Relaxed point defects in HgCd7Te8 (F-43m)

Each is one defect in a periodic cell, named by the atoms that it adds and removes. Nearby atoms may have rearranged, and its site needn't be the most stable one. Unless it was free, the lattice is the bulk crystal's, which may come from another functional.

One Te vacancy (Cd28Hg4Te31, charge +2), relaxed in r2SCAN+rVV10:
63
Lattice="0 13.0373 0 -13.0373 0 0 0 0 13.0373" pbc="T T T"
Cd -9.745 3.291 0.015
Cd -3.269 3.304 0.013
Cd -13.035 6.462 0
Cd -9.737 9.772 0.015
Hg -12.613 0.43 0.356
Cd -3.644 9.392 0.385
Te -8.168 1.623 1.644
Te -11.415 4.868 1.644
Te -4.907 4.893 1.643
Te -8.148 8.135 1.646
Te -1.682 1.643 1.661
Te -1.584 8.102 1.669
Te -11.4 11.361 1.66
Te -4.934 11.453 1.664
Cd -6.549 3.274 3.257
Cd -0.011 3.275 3.282
Cd -9.765 6.487 3.257
Cd -3.27 6.488 3.286
Cd -6.546 9.771 3.286
Cd -0.025 9.792 3.307
Cd -9.764 13.028 3.28
Cd -3.25 13.014 3.304
Te -11.398 1.641 4.874
Te -4.867 1.665 4.863
Te -8.158 4.88 4.906
Te -1.623 4.894 4.902
Te -4.906 8.131 4.884
Te -11.373 8.172 4.863
Te -8.145 11.415 4.9
Te -1.643 11.397 4.915
Cd -13.027 0.01 6.452
Hg -6.504 0.049 6.457
Cd -9.778 3.262 6.52
Cd -3.251 3.29 6.512
Hg -12.989 6.54 6.458
Cd -6.526 6.512 6.512
Cd -9.746 9.786 6.514
Cd -3.275 9.764 6.478
Te -8.138 1.634 8.142
Te -1.578 1.649 8.121
Te -11.405 4.9 8.141
Te -4.911 4.869 8.146
Te -8.169 8.125 8.149
Te -1.686 8.106 8.119
Te -4.938 11.349 8.118
Te -11.387 11.461 8.121
Cd -3.654 0.377 9.387
Cd -12.655 9.386 9.39
Cd -6.545 3.277 9.787
Cd -0.018 3.33 9.763
Cd -3.252 6.445 9.766
Cd -9.76 6.488 9.789
Cd -6.595 9.785 9.769
Cd -9.708 13.023 9.764
Te -11.347 1.693 11.316
Te -4.896 8.142 11.322
Te -8.136 4.899 11.427
Te -1.643 4.877 11.426
Te -8.164 11.398 11.426
Te -4.922 1.65 11.465
Te -11.385 8.114 11.466
Cd -6.575 0.003 13.036
Hg -6.5 6.544 13.028

One Te vacancy (Cd28Hg4Te31, charge -2), relaxed in r2SCAN+rVV10:
63
Lattice="0 13.0373 0 -13.0373 0 0 0 0 13.0373" pbc="T T T"
Cd -9.889 3.251 0.013
Cd -0.101 6.601 0.045
Cd -6.533 0.072 0.068
Cd -3.201 3.21 0.135
Cd -9.79 9.875 0.13
Te -1.454 1.47 1.444
Te -1.773 8.402 1.434
Te -11.575 11.573 1.438
Te -8.22 1.666 1.703
Te -11.492 4.928 1.667
Te -4.867 4.926 1.673
Te -8.123 8.157 1.662
Te -4.889 11.47 1.689
Cd -13.021 9.855 3.103
Cd -3.163 0.125 3.193
Cd -0.136 3.205 3.21
Cd -3.185 6.655 3.187
Cd -9.92 12.981 3.215
Cd -6.512 3.281 3.278
Cd -9.785 6.523 3.252
Cd -6.489 9.818 3.282
Te -11.438 8.208 4.834
Te -11.478 1.643 4.915
Te -4.812 1.695 4.912
Te -8.165 4.897 4.927
Te -1.669 4.908 4.922
Te -4.846 8.183 4.933
Te -1.609 11.433 4.875
Te -8.132 11.481 4.877
Cd -9.726 9.792 6.449
Hg -6.408 0.037 6.539
Cd -9.809 3.247 6.542
Cd -6.477 6.52 6.529
Hg -13.019 6.573 6.51
Cd -0.102 0.076 6.608
Cd -3.23 9.868 6.562
Cd -3.147 3.185 6.69
Te -8.191 8.108 8.144
Te -11.283 11.489 8.073
Te -8.123 1.648 8.172
Te -11.481 4.847 8.189
Te -4.843 4.912 8.198
Te -1.58 8.246 8.245
Te -4.834 11.453 8.26
Te -1.808 1.378 8.439
Cd -12.782 9.8 9.739
Cd -6.54 9.767 9.744
Cd -0.026 3.108 9.811
Cd -6.454 3.239 9.823
Cd -9.785 6.445 9.803
Cd -9.781 0.107 9.884
Cd -3.221 6.562 9.855
Cd -3.222 12.347 10.586
Te -1.627 4.862 11.442
Te -4.856 8.236 11.434
Te -8.132 11.416 11.439
Te -4.832 1.612 11.461
Te -8.157 4.834 11.457
Te -11.343 8.127 11.481
Hg -0.25 11.975 11.459
Te -11.53 1.521 11.562
Cd -3.231 10.406 12.581
Hg -6.465 6.556 12.98

One Te vacancy (Cd28Hg4Te31, charge -1, atomic moments summing to 0.4 μB), loosely relaxed in r2SCAN+rVV10:
63
Lattice="0 13.0373 0 -13.0373 0 0 0 0 13.0373" pbc="T T T"
Cd -0.024 6.519 0.047
Cd -6.53 13.02 0.058
Cd -3.146 3.232 0.18
Cd -9.802 9.88 0.171
Te -1.457 1.424 1.442
Te -11.607 11.577 1.432
Te -11.414 4.864 1.649
Te -8.181 1.635 1.655
Te -4.883 4.911 1.654
Te -8.124 8.151 1.658
Te -1.605 8.217 1.651
Te -4.833 11.444 1.667
Cd -3.181 0.142 3.214
Cd -0.081 3.161 3.17
Cd -3.234 6.567 3.248
Cd -12.907 9.862 3.199
Cd -9.882 12.954 3.166
Cd -6.537 3.28 3.261
Cd -9.767 6.501 3.258
Cd -6.475 9.8 3.26
Te -11.388 1.649 4.875
Te -4.854 1.689 4.913
Te -8.145 4.897 4.944
Te -1.594 4.898 4.87
Te -11.358 8.192 4.905
Te -4.862 8.17 4.936
Te -8.145 11.445 4.876
Te -1.615 11.422 4.859
Cd -13.03 0.01 6.473
Hg -6.5 0.048 6.51
Cd -3.223 3.337 6.547
Hg -12.979 6.536 6.504
Cd -3.197 9.823 6.525
Cd -9.775 3.252 6.562
Cd -6.49 6.534 6.557
Cd -9.707 9.808 6.55
Te -8.154 1.62 8.221
Te -1.549 1.692 8.152
Te -11.418 4.876 8.214
Te -4.877 4.911 8.226
Te -8.126 8.152 8.217
Te -1.617 8.174 8.212
Te -4.852 11.413 8.203
Te -11.348 11.494 8.156
Cd -3.319 0.192 9.679
Cd -12.837 9.715 9.672
Cd -6.521 3.267 9.845
Cd -9.766 6.505 9.835
Cd -9.843 0.132 9.95
Cd -12.905 3.19 9.943
Cd -3.249 6.546 9.877
Cd -6.494 9.79 9.862
Te -1.624 4.865 11.448
Te -8.168 11.41 11.449
Te -4.853 1.647 11.508
Te -8.201 4.834 11.489
Te -11.386 8.183 11.497
Te -4.754 8.291 11.501
Te -11.69 1.349 11.644
Hg -1.167 11.935 11.575
Cd -9.935 3.109 12.978
Hg -6.46 6.579 12.964
Cd -2.991 10.069 12.981

One Hg vacancy (Cd28Hg3Te32, charge -2), relaxed in r2SCAN+rVV10:
63
Lattice="0 13.0373 0 -13.0373 0 0 0 0 13.0373" pbc="T T T"
Cd -6.512 0.001 0.001
Cd -13.033 6.519 0.001
Cd -3.182 3.181 0.104
Cd -9.867 9.861 0.103
Te -11.571 11.596 1.445
Te -1.448 1.479 1.45
Te -8.181 1.622 1.628
Te -11.418 4.854 1.634
Te -4.887 4.885 1.627
Te -8.16 8.159 1.63
Te -1.625 8.18 1.625
Te -4.854 11.406 1.623
Cd -3.151 0.096 3.148
Cd -0.106 3.183 3.185
Cd -6.54 3.254 3.234
Cd -9.784 6.496 3.233
Cd -3.236 6.529 3.239
Cd -6.509 9.806 3.241
Cd -12.939 9.888 3.152
Cd -9.861 12.944 3.171
Te -11.417 1.623 4.862
Te -4.85 1.647 4.85
Te -8.163 4.875 4.907
Te -1.621 4.889 4.893
Te -4.888 8.149 4.887
Te -11.387 8.19 4.852
Te -8.158 11.425 4.883
Te -1.626 11.412 4.859
Cd -13.033 0.002 6.518
Hg -6.489 0.048 6.489
Cd -9.806 3.234 6.529
Cd -3.229 3.253 6.538
Cd -6.515 6.522 6.517
Hg -12.986 6.559 6.495
Cd -9.78 9.813 6.538
Cd -3.239 9.8 6.509
Te -8.175 1.603 8.178
Te -1.635 1.614 8.183
Te -11.438 4.861 8.179
Te -4.904 4.872 8.16
Te -8.166 8.134 8.16
Te -1.625 8.156 8.16
Te -11.416 11.407 8.184
Te -4.89 11.412 8.156
Cd -6.524 3.234 9.806
Cd -9.803 6.51 9.804
Cd -3.233 6.494 9.781
Cd -6.545 9.805 9.784
Cd -9.881 0.097 9.89
Cd -12.947 3.15 9.886
Cd -0.1 9.862 9.861
Cd -3.18 12.928 9.859
Te -4.861 1.62 11.416
Te -8.17 4.868 11.436
Te -1.634 4.855 11.422
Te -11.416 8.173 11.416
Te -4.856 8.182 11.387
Te -8.182 11.404 11.425
Te -11.618 1.42 11.622
Te -1.446 11.591 11.568
Cd -9.881 3.16 12.936
Cd -3.15 9.877 12.928
Hg -6.492 6.559 13.006

One interstitial Te atom (Cd28Hg4Te33, charge -2), loosely relaxed in r2SCAN+rVV10:
65
Lattice="0 13.0373 0 -13.0373 0 0 0 0 13.0373" pbc="T T T"
Cd -9.713 3.264 0.034
Cd -13.015 6.543 0.017
Cd -3.258 9.844 0.036
Cd -9.74 9.813 0.15
Te -1.647 1.649 1.641
Te -11.421 4.834 1.605
Te -4.871 4.875 1.644
Te -8.041 8.14 1.62
Te -1.686 8.137 1.606
Te -11.416 11.517 1.613
Te -8.117 1.62 1.674
Te -4.903 11.443 1.67
Cd -9.704 6.459 3.112
Cd -0.065 9.864 3.106
Cd -13.02 3.255 3.251
Cd -6.531 3.309 3.283
Cd -3.258 6.532 3.254
Cd -6.557 9.822 3.278
Cd -9.736 12.995 3.276
Cd -3.219 13.033 3.28
Te -11.294 8.272 4.413
Te -11.423 1.579 4.816
Te -4.938 8.131 4.814
Te -4.846 1.678 4.857
Te -8.176 4.88 4.914
Te -1.638 4.875 4.886
Te -1.645 11.387 4.91
Te -8.193 11.363 4.966
Hg -0.002 6.515 6.327
Hg -6.492 0.03 6.436
Cd -0.015 0.045 6.513
Cd -9.684 3.038 6.459
Cd -6.469 6.502 6.513
Cd -3.479 9.872 6.454
Cd -3.255 3.263 6.565
Cd -9.882 9.665 6.574
Te -11.601 7.947 8.062
Te -8.027 1.592 8.176
Te -1.69 1.597 8.165
Te -11.279 4.4 8.184
Te -4.92 4.827 8.167
Te -7.902 8.156 8.207
Te -2.117 8.274 8.175
Te -4.925 11.528 8.17
Te -11.396 11.649 8.203
Cd -9.83 6.453 9.688
Cd -0.058 9.718 9.685
Cd -9.727 0.094 9.823
Cd -0.029 3.151 9.818
Cd -6.526 3.263 9.836
Cd -3.365 6.492 9.815
Cd -6.419 9.831 9.821
Cd -3.254 13.025 9.833
Te -8.148 4.915 11.428
Te -1.61 4.91 11.389
Te -8.151 11.401 11.441
Te -1.602 11.398 11.422
Te -4.871 1.644 11.453
Te -11.363 1.659 11.484
Te -4.859 8.194 11.483
Te -11.343 8.207 11.632
Cd -6.524 0.002 13.029
Hg -0.002 0.058 12.998
Cd -3.22 3.304 13.027
Hg -6.461 6.526 13.005

One interstitial Hg atom (Cd28Hg5Te32, charge +2), relaxed in r2SCAN+rVV10:
65
Lattice="0 13.0373 0 -13.0373 0 0 0 0 13.0373" pbc="T T T"
Cd -9.78 9.766 0.011
Cd -9.763 3.272 0.062
Cd -3.246 9.797 0.064
Te -8.15 1.599 1.625
Te -1.568 1.559 1.563
Te -11.433 4.901 1.614
Te -4.95 4.943 1.576
Te -1.626 8.123 1.617
Te -4.922 11.41 1.623
Te -8.164 8.146 1.668
Te -11.403 11.383 1.668
Cd -9.767 6.455 3.245
Cd -0.074 9.795 3.241
Cd -3.254 12.953 3.247
Cd -9.788 0.028 3.262
Hg -3.248 3.241 3.26
Cd -12.965 3.253 3.258
Cd -6.609 3.271 3.251
Cd -3.267 6.588 3.27
Cd -6.493 9.771 3.26
Te -11.359 8.205 4.8
Te -11.424 1.607 4.906
Te -8.153 4.894 4.92
Te -4.913 8.14 4.908
Te -8.168 11.389 4.856
Te -1.631 11.411 4.918
Te -4.954 1.573 4.951
Te -1.569 4.948 4.951
Cd -9.79 3.251 6.487
Cd -6.542 6.547 6.535
Cd -9.77 9.789 6.537
Cd -3.262 9.767 6.489
Cd -13.015 13.016 6.538
Cd -3.253 3.278 6.603
Hg -12.751 6.787 6.707
Hg -6.685 12.86 6.695
Te -1.632 1.599 8.142
Te -4.924 4.897 8.147
Te -8.17 1.661 8.167
Te -11.404 4.846 8.168
Te -8.173 8.142 8.167
Te -1.665 8.143 8.157
Te -11.417 11.386 8.167
Te -4.853 11.379 8.175
Cd -3.264 0.03 9.786
Cd -6.493 3.256 9.783
Cd -0.073 3.271 9.761
Cd -9.782 6.502 9.783
Cd -3.248 6.459 9.76
Cd -6.544 9.783 9.771
Cd -0.017 9.768 9.776
Cd -9.772 13.016 9.766
Te -4.913 1.61 11.415
Te -11.358 1.714 11.352
Te -8.165 4.851 11.406
Te -1.625 4.9 11.431
Te -11.394 8.162 11.389
Te -4.806 8.202 11.357
Te -8.173 11.387 11.413
Te -1.668 11.387 11.4
Hg -6.699 6.782 12.772
Hg -12.751 12.83 12.752
Cd -3.266 3.25 12.964
Cd -13.008 6.554 13.001
Cd -6.542 13.019 13.01

One interstitial Hg atom (Cd28Hg5Te32, charge +1, atomic moments summing to 0.6 μB), relaxed in r2SCAN+rVV10:
65
Lattice="0 13.0373 0 -13.0373 0 0 0 0 13.0373" pbc="T T T"
Cd -9.766 3.275 0.038
Cd -9.781 9.769 0.005
Cd -3.245 9.793 0.038
Te -1.528 1.503 1.525
Te -5.006 4.983 1.533
Te -8.15 1.611 1.628
Te -11.434 4.888 1.627
Te -1.635 8.122 1.628
Te -4.91 11.41 1.628
Te -8.167 8.159 1.652
Te -11.393 11.383 1.652
Hg -3.236 3.264 3.243
Cd -9.768 6.479 3.243
Cd -0.048 9.792 3.241
Cd -9.786 0.019 3.258
Cd -13.019 3.252 3.259
Cd -6.563 3.264 3.255
Cd -3.265 6.536 3.267
Cd -6.499 9.77 3.258
Cd -3.257 12.998 3.251
Te -11.36 8.202 4.822
Te -11.426 1.616 4.896
Te -8.152 4.888 4.908
Te -4.903 8.13 4.898
Te -8.169 11.387 4.86
Te -1.635 11.41 4.907
Te -4.987 1.535 4.985
Te -1.528 4.988 5.006
Cd -9.79 3.256 6.496
Cd -6.538 6.536 6.532
Cd -9.768 9.79 6.532
Cd -3.261 9.766 6.496
Cd -13.023 13.022 6.531
Cd -3.256 3.271 6.556
Hg -12.838 6.707 6.636
Hg -6.651 12.9 6.658
Te -1.636 1.611 8.142
Te -4.911 4.891 8.145
Te -8.174 1.658 8.17
Te -11.395 4.863 8.17
Te -8.169 8.143 8.162
Te -1.653 8.157 8.163
Te -11.415 11.389 8.161
Te -4.858 11.378 8.174
Cd -3.261 0.02 9.785
Cd -6.501 3.259 9.784
Cd -0.048 3.272 9.764
Cd -9.782 6.508 9.783
Cd -3.247 6.48 9.763
Cd -6.54 9.785 9.767
Cd -0.01 9.769 9.777
Cd -9.771 13.018 9.766
Te -4.904 1.617 11.421
Te -11.358 1.694 11.354
Te -8.166 4.867 11.396
Te -1.635 4.888 11.432
Te -11.402 8.155 11.397
Te -4.827 8.199 11.356
Te -8.167 11.391 11.41
Te -1.652 11.386 11.392
Hg -12.839 12.909 12.841
Hg -6.631 6.706 12.851
Cd -3.265 3.248 13.016
Cd -13.018 6.541 13.013
Cd -6.537 13.022 13.018

One interstitial Cd atom (Cd29Hg4Te32, charge +2), relaxed in r2SCAN+rVV10:
65
Lattice="0 13.0373 0 -13.0373 0 0 0 0 13.0373" pbc="T T T"
Cd -9.783 9.768 0.011
Cd -9.764 3.27 0.06
Cd -3.248 9.793 0.062
Te -8.152 1.598 1.625
Te -1.585 1.573 1.583
Te -11.431 4.898 1.616
Te -4.943 4.932 1.585
Te -1.625 8.123 1.619
Te -4.921 11.407 1.623
Te -8.168 8.148 1.668
Te -11.406 11.384 1.67
Cd -3.247 3.267 3.249
Cd -9.767 6.454 3.246
Cd -0.072 9.792 3.244
Cd -3.255 12.949 3.25
Cd -9.787 0.026 3.263
Cd -12.96 3.251 3.262
Cd -6.611 3.268 3.25
Cd -3.268 6.592 3.27
Cd -6.493 9.771 3.261
Te -11.356 8.204 4.802
Te -11.42 1.605 4.908
Te -4.933 1.589 4.931
Te -8.154 4.892 4.92
Te -1.581 4.934 4.941
Te -4.914 8.139 4.909
Te -8.165 11.391 4.856
Te -1.63 11.407 4.919
Cd -9.788 3.251 6.489
Cd -6.543 6.544 6.537
Cd -9.767 9.791 6.535
Cd -3.263 9.766 6.49
Cd -13.016 13.015 6.537
Cd -3.252 3.273 6.604
Hg -12.746 6.797 6.717
Hg -6.681 12.869 6.688
Te -1.63 1.598 8.144
Te -4.923 4.894 8.147
Te -8.168 1.66 8.166
Te -11.406 4.845 8.167
Te -8.174 8.142 8.167
Te -1.666 8.145 8.162
Te -11.416 11.385 8.167
Te -4.855 11.382 8.169
Cd -3.264 0.026 9.784
Cd -6.493 3.254 9.783
Cd -0.072 3.27 9.763
Cd -9.783 6.502 9.782
Cd -3.249 6.456 9.76
Cd -6.542 9.786 9.766
Cd -0.016 9.769 9.778
Cd -9.77 13.016 9.764
Te -4.913 1.605 11.414
Te -11.359 1.711 11.353
Te -8.166 4.85 11.406
Te -1.625 4.899 11.431
Te -11.396 8.16 11.389
Te -4.808 8.2 11.354
Te -8.172 11.386 11.412
Te -1.669 11.387 11.403
Hg -6.714 6.796 12.761
Hg -12.752 12.829 12.754
Cd -3.269 3.248 12.96
Cd -13.007 6.551 13.004
Cd -6.542 13.016 13.012

Te in place of one Hg atom (Cd28Hg3Te33, charge +1, atomic moments summing to 0.6 μB), relaxed in r2SCAN+rVV10:
64
Lattice="0 13.0373 0 -13.0373 0 0 0 0 13.0373" pbc="T T T"
Te -0.413 12.623 0.409
Te -8.118 1.66 1.6
Te -11.379 4.915 1.601
Te -4.881 4.91 1.643
Te -8.131 8.155 1.645
Te -1.617 8.175 1.614
Te -4.862 11.417 1.616
Te -1.76 1.836 1.759
Te -11.197 11.28 1.756
Cd -3.247 6.556 3.246
Cd -6.483 9.788 3.247
Cd -3.31 0.007 3.309
Cd -9.667 0.104 3.316
Cd -6.519 3.289 3.255
Cd -12.934 3.366 3.318
Cd -9.748 6.511 3.254
Cd -13.025 9.727 3.306
Te -11.395 1.639 4.902
Te -4.913 1.662 4.912
Te -8.146 4.889 4.898
Te -1.64 4.914 4.88
Te -11.37 8.123 4.91
Te -4.887 8.15 4.886
Te -8.124 11.396 4.882
Te -1.617 11.417 4.86
Hg -6.518 0.009 6.52
Cd 0.001 -0.001 6.499
Cd -9.761 3.275 6.532
Cd -3.254 3.293 6.514
Hg -13.024 6.521 6.518
Cd -6.51 6.526 6.509
Cd -9.745 9.782 6.517
Cd -3.247 9.787 6.481
Te -1.602 1.66 8.114
Te -4.901 4.888 8.143
Te -8.147 8.136 8.144
Te -1.646 8.149 8.125
Te -11.38 11.431 8.117
Te -4.885 11.39 8.124
Te -8.166 1.627 8.166
Te -11.408 4.871 8.164
Cd -3.319 0.104 9.661
Cd -3.259 6.512 9.747
Cd -12.938 9.716 9.665
Cd -6.521 9.778 9.747
Cd -9.801 0.026 9.798
Cd -13.008 3.236 9.798
Cd -6.535 3.276 9.761
Cd -9.761 6.504 9.76
Te -1.761 11.279 11.193
Te -4.904 1.637 11.393
Te -8.165 4.873 11.409
Te -1.603 4.915 11.378
Te -11.4 8.133 11.393
Te -4.915 8.121 11.374
Te -8.12 11.432 11.378
Te -11.484 1.552 11.481
Cd -3.32 3.365 12.932
Cd -9.672 9.717 12.93
Cd -6.501 -0.001 13.035
Cd -9.8 3.236 13.004
Cd -13.036 6.534 13.035
Hg -6.521 6.52 13.035
Cd -3.309 9.728 13.023

Hg in place of one Te atom (Cd28Hg5Te31, charge +2), loosely relaxed in r2SCAN+rVV10:
64
Lattice="0 13.0373 0 -13.0373 0 0 0 0 13.0373" pbc="T T T"
Cd -6.58 0.007 0.017
Cd -9.743 3.295 0.003
Cd -3.261 3.29 0
Cd -13.03 6.458 0.017
Cd -9.748 9.776 -0.001
Hg -6.53 6.507 0.051
Cd -3.543 9.493 0.24
Hg -12.679 0.36 0.281
Te -8.181 1.622 1.645
Te -1.68 1.616 1.636
Te -11.415 4.857 1.647
Te -4.887 4.875 1.644
Te -1.593 8.131 1.632
Te -8.162 8.15 1.643
Te -11.423 11.357 1.635
Te -4.906 11.443 1.631
Cd -6.553 3.27 3.257
Cd -0.028 3.261 3.278
Cd -9.765 6.484 3.258
Cd -3.265 6.508 3.267
Cd -6.53 9.774 3.267
Cd -0.039 9.789 3.298
Cd -9.778 13.01 3.277
Cd -3.248 12.998 3.297
Te -4.852 1.665 4.848
Te -11.403 1.634 4.87
Te -8.162 4.872 4.906
Te -1.642 4.885 4.899
Te -4.909 8.129 4.871
Te -11.374 8.182 4.851
Te -8.151 11.397 4.899
Te -1.645 11.393 4.921
Hg -6.541 0.09 6.423
Hg -12.949 6.495 6.421
Cd -13.027 0.009 6.46
Cd -9.784 3.251 6.526
Cd -3.254 3.263 6.538
Cd -6.53 6.506 6.51
Cd -3.287 9.748 6.484
Cd -9.774 9.783 6.537
Te -8.14 1.63 8.15
Te -11.407 4.898 8.145
Te -4.91 4.865 8.143
Te -8.171 8.127 8.142
Te -1.665 8.082 8.083
Te -4.953 11.37 8.083
Te -1.584 1.615 8.152
Te -11.421 11.451 8.152
Cd -3.539 0.231 9.514
Cd -12.807 9.498 9.514
Cd -6.523 3.255 9.791
Cd -0.03 3.322 9.769
Cd -9.784 6.514 9.788
Cd -3.257 6.458 9.753
Cd -6.577 9.777 9.754
Cd -9.716 13.005 9.771
Hg -2.156 10.884 10.838
Te -11.351 1.686 11.308
Te -4.926 8.107 11.334
Te -8.134 4.906 11.401
Te -1.644 4.892 11.424
Te -8.144 11.391 11.423
Te -4.903 1.616 11.463
Te -11.421 8.133 11.462

Hg in place of one Te atom (Cd28Hg5Te31, charge -2), loosely relaxed in r2SCAN+rVV10:
64
Lattice="0 13.0373 0 -13.0373 0 0 0 0 13.0373" pbc="T T T"
Cd -13.034 6.575 0.015
Cd -6.47 13.035 0.016
Cd -3.195 3.26 0.183
Cd -9.766 9.825 0.184
Cd -2.73 10.321 0.304
Te -4.962 4.977 1.534
Te -8.047 8.057 1.531
Te -1.498 1.532 1.561
Te -8.116 1.648 1.643
Te -11.392 4.918 1.639
Te -11.481 11.528 1.572
Te -1.554 8.159 1.769
Te -4.884 11.486 1.776
Cd -0.028 3.24 3.2
Cd -6.471 3.332 3.227
Cd -3.316 6.504 3.22
Cd -9.704 6.559 3.224
Cd -6.53 9.711 3.223
Cd -9.789 13.012 3.208
Cd -3.213 0.176 3.295
Cd -12.858 9.818 3.294
Te -11.342 1.697 4.866
Te -8.135 4.899 4.931
Te -1.667 4.863 4.852
Te -4.878 8.149 4.936
Te -8.172 11.363 4.852
Te -1.615 11.418 4.881
Te -4.879 1.744 4.97
Te -11.298 8.143 4.972
Cd -12.998 0.038 6.43
Hg -6.649 0.089 6.408
Hg -12.973 6.403 6.431
Cd -9.755 3.288 6.591
Cd -3.266 3.385 6.63
Cd -6.508 6.527 6.571
Cd -9.655 9.76 6.626
Cd -3.22 9.807 6.564
Te -1.497 1.742 8.102
Te -1.564 8.078 8.093
Te -11.287 11.542 8.092
Te -4.995 11.457 8.057
Te -8.164 1.627 8.23
Te -11.422 4.87 8.232
Te -4.896 4.967 8.317
Te -8.073 8.133 8.314
Cd -3.19 0.079 9.521
Cd -12.97 9.929 9.584
Cd -6.485 3.203 9.878
Cd -9.84 6.547 9.878
Cd -3.251 6.672 9.926
Cd -6.372 9.783 9.924
Cd -9.83 0.117 9.969
Cd -12.92 3.206 9.978
Hg -2.508 10.571 10.52
Te -4.727 1.561 11.424
Te -8.384 4.652 11.395
Te -11.471 8.314 11.424
Te -1.632 4.9 11.458
Te -8.14 11.403 11.455
Te -11.714 1.318 11.647
Te -4.588 8.455 11.67
Hg -6.502 6.516 12.407
Hg -0.795 12.16 12.394
Cd -9.995 3.042 13.027

Hg in place of one Te atom (Cd28Hg5Te31, charge -4), loosely relaxed in r2SCAN+rVV10:
64
Lattice="0 13.0373 0 -13.0373 0 0 0 0 13.0373" pbc="T T T"
Cd -6.519 0.023 0.033
Cd -13.014 6.519 0.031
Cd -3.209 3.3 0.187
Cd -9.737 9.829 0.186
Cd -2.623 10.415 0.172
Te -1.519 1.49 1.483
Te -11.547 11.521 1.48
Te -4.969 5.01 1.579
Te -8.028 8.067 1.578
Te -8.2 1.633 1.678
Te -11.407 4.838 1.679
Te -1.577 8.161 1.696
Te -4.877 11.46 1.696
Cd -3.222 0.153 3.249
Cd -0.07 3.133 3.186
Cd -6.489 3.307 3.211
Cd -9.73 6.547 3.211
Cd -3.288 6.555 3.226
Cd -6.481 9.746 3.226
Cd -12.884 9.817 3.245
Cd -9.904 12.97 3.185
Te -1.729 4.783 4.778
Te -8.256 11.308 4.775
Te -11.436 1.601 4.916
Te -4.93 1.684 4.922
Te -8.147 4.889 4.918
Te -11.354 8.108 4.92
Te -1.625 11.411 4.867
Te -4.831 8.204 4.961
Hg -0.142 6.457 6.385
Hg -6.584 12.891 6.387
Cd -9.793 3.242 6.542
Cd -6.492 6.545 6.526
Cd -3.276 3.286 6.581
Cd -9.751 9.761 6.581
Cd -0.027 13.008 6.585
Cd -3.191 9.843 6.67
Te -8.173 1.567 8.121
Te -11.467 4.866 8.118
Te -1.418 8.173 8.139
Te -4.861 11.619 8.138
Te -1.674 1.64 8.181
Te -4.876 4.959 8.234
Te -8.077 8.163 8.233
Te -11.396 11.361 8.182
Cd -6.584 3.257 9.728
Cd -9.777 6.453 9.727
Cd -9.851 0.053 9.838
Cd -12.983 3.189 9.835
Cd -3.179 6.693 9.799
Cd -6.341 9.86 9.799
Cd -3.017 0.14 10.275
Cd -12.898 10.016 10.274
Hg -2.596 10.44 10.379
Te -8.347 4.689 11.397
Te -1.632 4.896 11.425
Te -8.14 11.405 11.425
Te -11.669 1.37 11.536
Te -4.974 1.803 11.52
Te -11.232 8.061 11.519
Te -4.654 8.383 11.563
Hg -0.808 12.225 11.915
Hg -6.51 6.529 12.518
Cd -9.983 3.056 13.001

Hg in place of one Te atom (Cd28Hg5Te31, charge -3, atomic moments summing to 0.5 μB), loosely relaxed in r2SCAN+rVV10:
64
Lattice="0 13.0373 0 -13.0373 0 0 0 0 13.0373" pbc="T T T"
Cd -6.497 0.005 0.013
Cd -13.032 6.54 0.013
Cd -3.209 3.269 0.173
Cd -9.768 9.828 0.173
Cd -2.665 10.372 0.251
Te -1.514 1.485 1.491
Te -11.552 11.524 1.49
Te -8.171 1.625 1.649
Te -11.411 4.867 1.649
Te -4.958 4.97 1.585
Te -8.067 8.08 1.586
Te -1.583 8.143 1.723
Te -4.894 11.454 1.723
Cd -3.219 0.144 3.249
Cd -0.064 3.165 3.167
Cd -6.499 3.294 3.22
Cd -9.741 6.536 3.221
Cd -3.299 6.527 3.245
Cd -6.509 9.739 3.246
Cd -12.892 9.817 3.247
Cd -9.871 12.973 3.167
Te -1.69 4.806 4.812
Te -8.233 11.345 4.813
Te -11.395 1.642 4.871
Te -4.911 1.686 4.925
Te -8.15 4.885 4.917
Te -11.349 8.125 4.925
Te -1.629 11.406 4.868
Te -4.855 8.181 4.956
Hg -0.054 6.445 6.417
Hg -6.595 12.981 6.418
Cd -13.034 0.003 6.493
Cd -6.506 6.53 6.537
Cd -9.783 3.254 6.557
Cd -3.281 3.308 6.578
Cd -9.729 9.755 6.58
Cd -3.209 9.828 6.63
Te -1.587 1.689 8.131
Te -1.474 8.143 8.13
Te -11.349 11.45 8.132
Te -4.894 11.563 8.13
Te -8.166 1.597 8.166
Te -11.44 4.872 8.165
Te -4.884 4.945 8.245
Te -8.091 8.152 8.245
Cd -6.53 3.233 9.794
Cd -9.804 6.507 9.793
Cd -3.212 6.661 9.827
Cd -6.374 9.825 9.826
Cd -9.834 0.084 9.888
Cd -12.952 3.203 9.887
Cd -2.997 0.074 9.971
Cd -12.963 10.038 9.972
Hg -2.641 10.397 10.461
Te -8.33 4.707 11.399
Te -1.641 4.888 11.433
Te -8.148 11.395 11.432
Te -4.853 1.68 11.464
Te -11.357 8.184 11.464
Te -11.671 1.366 11.581
Te -4.685 8.351 11.588
Hg -0.83 12.208 12.048
Hg -6.521 6.519 12.599
Cd -9.965 3.072 13.004
